Relaxed crystal structures

CoGa3 (P42/mnm), no spin, relaxed in r2SCAN:
{"group": "P4_2/mnm", "cell": {"a": 6.179, "c": 6.404}, "sites": [["Co", "4f", 0.3442, 0.3442, 0], ["Ga", "4c", 0, 0.5, 0], ["Ga", "8j", 0.1521, 0.1521, 0.2578]]}
